Relaxed structures: AuSn with Co on 1 of 10 Au sites and Sb on 5 of 10 Sn sites

The cell and atoms relaxed within their starting symmetry. The learned potential PET-MAD chose the sites of any additives.

The crystal (Au9CoSb5Sn5), relaxed in r2SCAN:
20
Lattice="7.0265 -0.0542 0.0168 -0.0576 7.5512 0.0071 -0.3042 -3.7645 8.6061" pbc="T T T"
Co 7.023 -0.05 0.018
Au 3.492 3.776 0.024
Sb 6.094 2.29 0.729
Sb 2.179 1.153 0.888
Au 4.904 -0.026 1.752
Au 1.35 3.734 1.787
Sn 0.246 6.323 2.382
Sn 3.775 4.997 2.589
Au 2.697 -0.049 3.444
Au 6.213 3.826 3.539
Sn 5.094 1.269 4.303
Sn 1.551 2.467 4.328
Au 0.422 -0.079 5.059
Au 3.956 3.762 5.167
Sb 2.917 -1.265 6.011
Sn 6.436 -2.594 6.23
Au 5.334 0 6.862
Au 1.769 3.732 6.896
Sb 4.48 2.572 7.768
Sb 0.559 1.45 7.922
